Relaxed structures: CdTe/Cd0.1875Mg0.8125Se0.3125Te0.6875 on CdTe(001)

Each layer is strained to the substrate's lattice, and an alloy is one quasirandom cell.

Bulk Cd0.1875Mg0.8125Se0.3125Te0.6875, strained in its (001) plane (3 Cd, 13 Mg, 5 Se and 11 Te atoms), relaxed in r2SCAN+rVV10:
32
Lattice="9.232 0 0 0 9.232 0 0 0 11.9377" pbc="T T T"
Mg 4.615 4.733 0.568
Mg 4.622 9.111 0.588
Cd 9.218 0.016 0.747
Mg 0.001 4.615 0.737
Te 2.364 4.605 2.245
Te 6.869 4.606 2.235
Te 2.381 0.011 2.27
Te 6.841 0.009 2.267
Mg 6.759 2.304 3.841
Mg 2.362 6.92 3.808
Mg 6.917 6.927 3.777
Mg 2.455 2.312 3.89
Te 9.2 2.333 5.267
Te 0.001 6.905 5.308
Se 4.635 2.287 5.352
Te 4.654 6.949 5.384
Mg 4.745 4.499 6.737
Mg 4.623 0.119 6.843
Cd 9.195 0.011 6.881
Mg 9.109 4.615 6.877
Se 2.368 0.031 8.174
Se 6.84 0.005 8.246
Te 2.352 4.584 8.164
Se 6.881 4.612 8.223
Mg 6.917 2.304 9.496
Mg 6.797 6.929 9.529
Mg 2.321 2.185 9.584
Cd 2.409 7.006 9.643
Te 4.642 2.293 11.1
Te 9.214 2.33 11.065
Se 4.689 6.935 11.091
Te 9.179 6.918 11.068

A superlattice of the two layers (28 Cd, 20 Mg, 6 Se and 42 Te atoms), relaxed in r2SCAN:
96
Lattice="9.232 0 0 0 9.232 0 0 0 37.5385" pbc="T T T"
Cd 4.613 0.09 0.809
Cd 4.611 4.529 0.83
Cd 0.003 0.035 0.852
Cd 0.006 4.581 0.862
Te 2.322 0.026 2.465
Te 6.911 0.026 2.458
Te 2.319 4.591 2.478
Te 6.914 4.591 2.467
Cd 2.309 2.305 4.126
Cd 6.926 2.306 4.12
Cd 2.323 6.928 4.071
Cd 6.91 6.927 4.064
Te 0 2.307 5.746
Te 4.619 2.308 5.748
Te 4.618 6.926 5.719
Te 9.231 6.926 5.691
Cd 0 4.632 7.35
Cd 4.617 4.625 7.359
Cd 0 9.217 7.351
Cd 4.617 9.224 7.36
Te 2.306 4.622 8.986
Te 6.927 4.622 8.986
Te 2.306 9.228 8.986
Te 6.927 9.228 8.985
Cd 2.309 2.308 10.612
Cd 6.923 2.308 10.61
Cd 2.308 6.925 10.621
Cd 6.925 6.925 10.619
Te -0.001 2.307 12.24
Te 4.617 2.305 12.247
Te -0.001 6.926 12.248
Te 4.618 6.928 12.248
Cd 9.23 0.003 13.874
Cd 4.62 4.619 13.872
Cd 9.229 4.615 13.869
Cd 4.619 9.23 13.885
Te 2.307 4.619 15.492
Te 6.927 4.62 15.505
Te 2.303 9.231 15.506
Te 6.93 9.231 15.515
Cd 2.315 2.314 17.122
Cd 6.921 2.312 17.137
Cd 2.284 6.92 17.13
Cd 6.95 6.923 17.146
Te 0.009 2.349 18.752
Te 4.611 2.312 18.764
Te 0.008 6.895 18.813
Te 4.61 6.92 18.754
Mg 4.608 4.62 20.319
Mg 4.594 9.228 20.301
Cd 0.022 0.036 20.376
Mg 0.01 4.591 20.397
Te 6.867 0.031 21.9
Te 2.339 4.58 21.943
Te 6.895 4.581 21.912
Te 2.366 0.036 21.976
Mg 6.904 6.935 23.4
Mg 6.791 2.291 23.516
Mg 2.338 6.914 23.464
Mg 2.445 2.32 23.591
Te 9.209 6.901 24.946
Se 4.653 2.286 24.999
Te 9.201 2.335 24.952
Te 4.648 6.947 25.004
Mg 4.75 4.504 26.363
Mg 4.635 0.112 26.464
Mg 9.088 4.624 26.528
Cd 9.201 9.23 26.53
Se 2.387 0.029 27.796
Te 2.352 4.578 27.78
Se 6.833 0 27.869
Se 6.866 4.618 27.856
Mg 6.898 2.299 29.101
Mg 6.785 6.935 29.147
Mg 2.332 2.18 29.202
Cd 2.41 7 29.257
Te 9.205 2.322 30.642
Te 4.646 2.291 30.711
Se 4.693 6.938 30.697
Te 9.168 6.921 30.66
Mg 4.627 4.739 32.091
Mg 4.649 9.106 32.12
Mg 9.23 4.608 32.233
Cd 9.202 0.019 32.279
Te 2.358 4.609 33.716
Te 6.881 4.603 33.74
Te 2.389 0.007 33.756
Te 6.841 0.011 33.826
Mg 2.471 2.32 35.339
Mg 2.32 6.913 35.267
Mg 6.923 6.9 35.295
Mg 6.763 2.332 35.374
Te 0.01 2.312 36.718
Se 4.606 2.32 36.81
Te 0.013 6.92 36.81
Te 4.612 6.915 36.832
